Relaxed point defects in Al3Li3Be2Mg2S10 (I-42d)

Each is one defect in a periodic cell, named by the atoms that it adds and removes. Nearby atoms may have rearranged, and its site needn't be the most stable one. Unless it was free, the lattice is the bulk crystal's, which may come from another functional.

One Mg vacancy (Al24Be16Li24Mg15S80, net moment 2 μB), relaxed in r2SCAN:
159
Lattice="10.9195 0 0 0 10.9195 0 2.7299 2.7299 25.5599" pbc="T T T"
S 1.161 1.433 1.298
S 6.621 1.434 1.3
S 4.3 4.026 1.299
S 9.758 4.025 1.299
S 1.162 6.894 1.299
S 6.623 6.896 1.298
S 4.298 9.486 1.3
S 9.756 9.483 1.298
Be 5.46 2.731 2.542
Be 10.919 2.729 2.541
Mg 2.731 5.46 2.531
Mg 8.189 5.46 2.531
Be 5.46 8.19 2.542
Be 10.918 8.189 2.541
Mg 2.729 10.92 2.532
Mg 8.19 10.919 2.532
S 4.159 1.563 3.781
S 9.62 1.561 3.782
S 1.301 3.898 3.78
S 6.761 3.898 3.783
S 4.159 7.022 3.783
S 9.619 7.021 3.781
S 1.299 9.358 3.782
S 6.76 9.357 3.783
Al 2.73 2.731 5.083
Al 8.191 2.73 5.084
Li 5.46 5.46 5.095
Li 10.92 5.459 5.09
Al 2.728 8.19 5.083
Al 8.19 8.188 5.083
Li 5.459 10.92 5.092
Li 10.919 10.919 5.097
S 1.502 1.369 6.4
S 6.961 1.365 6.397
S 3.955 4.095 6.4
S 9.421 4.094 6.398
S 1.499 6.825 6.398
S 6.964 6.824 6.4
S 3.958 9.555 6.397
S 9.417 9.55 6.4
Li 5.459 2.73 7.698
Li 10.923 2.734 7.703
Al 2.728 5.462 7.709
Al 8.192 5.457 7.709
Li 5.46 8.189 7.698
Li 10.916 8.185 7.703
Al 2.73 10.92 7.707
Al 8.189 10.919 7.707
S 4.159 1.17 9.014
S 9.623 1.166 9.007
S 1.302 4.301 9.028
S 6.762 4.289 9.011
S 4.157 6.63 9.011
S 9.618 6.618 9.028
S 6.76 9.749 9.014
S 1.297 9.753 9.007
Be 5.46 5.46 10.241
Be 5.46 10.919 10.246
Be 10.919 10.919 10.248
Mg 2.726 2.726 10.266
Mg 8.2 2.73 10.254
Be 10.919 5.459 10.27
Mg 2.719 8.19 10.253
Mg 8.193 8.194 10.266
S 6.642 1.287 11.487
S 12.072 1.292 11.496
S 9.76 4.148 11.516
S 4.304 4.163 11.484
S 6.615 6.757 11.484
S 12.079 6.771 11.516
S 4.277 9.632 11.487
S 9.767 9.627 11.496
Al 5.48 2.731 12.778
Al 10.924 2.703 12.832
Li 2.716 5.437 12.785
Li 8.203 5.483 12.785
Al 5.439 8.188 12.778
Al 10.914 8.216 12.832
Li 8.196 10.866 12.811
Li 2.723 10.973 12.811
S 4.057 1.572 14.072
S 9.37 1.593 14.082
S 6.91 3.909 14.072
S 12.356 3.879 14.102
S 4.009 7.01 14.072
S 9.483 7.041 14.102
S 1.549 9.325 14.081
S 6.862 9.348 14.072
Be 2.745 2.69 15.331
Mg 5.46 5.46 15.334
Mg 10.919 5.46 15.32
Be 8.175 8.231 15.331
Mg 5.46 10.92 15.331
Be 8.159 2.752 15.38
Be 2.76 8.168 15.38
S 9.339 9.58 16.427
S 12.501 12.262 16.43
S 3.903 4.018 16.563
S 9.353 4.041 16.568
S 7.017 6.902 16.563
S 12.486 6.879 16.568
S 3.934 9.459 16.581
S 6.985 12.38 16.582
Li 10.919 2.63 17.762
Li 10.92 8.29 17.761
Al 2.714 10.91 17.817
Al 8.206 10.928 17.816
Li 5.444 2.738 17.907
Al 2.724 5.439 17.865
Al 8.195 5.481 17.865
Li 5.476 8.182 17.907
S 12.257 4.193 19.13
S 9.582 6.727 19.129
S 6.836 4.246 19.174
S 4.084 6.674 19.175
S 6.846 9.703 19.157
S 12.283 9.691 19.157
S 4.074 12.136 19.157
S 9.556 12.148 19.157
Al 10.92 5.46 20.444
Li 2.721 2.724 20.456
Li 8.196 2.725 20.458
Al 5.46 5.46 20.484
Li 2.723 8.195 20.458
Li 8.199 8.195 20.456
Al 5.46 10.919 20.458
Al 10.92 10.919 20.462
S 4.287 4.025 21.775
S 9.752 4.039 21.762
S 6.632 6.894 21.775
S 12.087 6.881 21.762
S 4.298 9.487 21.768
S 9.755 9.49 21.774
S 12.083 12.349 21.774
S 6.622 12.352 21.768
Be 5.458 2.727 23.009
Be 10.918 2.734 23.002
Mg 2.728 5.46 23.017
Mg 8.192 5.46 23.017
Be 5.462 8.193 23.009
Be 10.92 8.186 23.002
Mg 2.732 10.918 23.009
Mg 8.188 10.921 23.009
S 12.218 9.348 24.248
S 9.621 12.491 24.248
S 6.754 3.893 24.253
S 12.212 3.893 24.253
S 4.166 7.027 24.253
S 9.627 7.027 24.254
S 6.756 9.355 24.254
S 4.163 12.484 24.254
Li 10.919 10.919 25.546
Al 8.188 2.731 25.554
Al 13.647 2.728 25.553
Li 5.46 5.46 25.555
Li 10.919 5.459 25.556
Al 2.731 8.189 25.553
Al 8.192 8.191 25.553
Li 5.46 10.92 25.556
